Relaxed point defects in CuSc3Zn2N (Fd-3m)

Each is one defect in a periodic cell, named by the atoms that it adds and removes. Nearby atoms may have rearranged, and its site needn't be the most stable one. Unless it was free, the lattice is the bulk crystal's, which may come from another functional.

One N vacancy (Cu8N7Sc24Zn16), relaxed in r2SCAN:
55
Lattice="5.9517 0 5.9517 0 -5.9517 -5.9517 17.8552 17.8552 11.9035" pbc="T T T"
Zn 2.429 -3.523 -3.506
Sc 4.469 -3.726 -1.459
Sc 2.226 -1.482 -1.459
Sc 7.484 1.533 -0.834
Zn 6.507 -3.513 0.553
Zn 2.439 0.555 0.553
Sc 4.419 -1.533 0.834
Sc 7.487 -0.828 1.535
Sc 5.124 1.535 1.535
Sc 9.677 1.482 1.459
Sc 7.434 3.726 1.459
N 8.928 0 2.976
N 5.952 2.976 2.976
Zn 5.402 -0.55 3.514
Zn 9.474 3.523 3.506
Zn 11.353 5.401 3.527
Sc 7.419 1.467 3.714
Sc 13.389 7.437 3.743
Sc 10.368 0.828 4.417
Sc 6.779 4.416 4.417
Zn 11.349 3.513 5.399
Zn 9.465 5.397 5.399
Cu 5.962 0.01 5.943
Cu 8.928 2.976 5.952
Cu 11.894 5.942 5.96
Cu 14.879 8.928 5.952
Zn 14.324 6.498 6.501
Zn 12.45 8.372 6.501
Sc 17.085 7.436 7.439
Sc 13.388 11.133 7.439
Sc 10.437 4.485 8.189
Sc 16.37 10.418 8.16
Zn 12.454 6.502 8.39
Zn 14.335 8.383 8.368
Zn 18.405 12.454 8.376
Cu 14.889 5.95 8.914
Cu 11.902 8.937 8.914
N 17.855 8.928 8.928
N 14.879 11.903 8.928
Cu 20.822 11.905 8.941
Cu 17.857 14.87 8.941
Sc 16.384 8.169 10.407
Sc 14.121 10.432 10.407
Sc 18.625 10.419 10.417
Sc 16.371 12.674 10.417
Sc 19.342 13.39 11.143
Zn 21.386 11.357 11.354
Zn 17.308 15.435 11.354
N 14.878 8.927 11.887
N 17.855 11.903 11.903
N 20.832 14.88 11.919
Sc 16.368 10.416 12.664
Sc 21.589 13.375 13.4
Sc 19.326 15.637 13.4
Zn 21.376 15.424 15.439
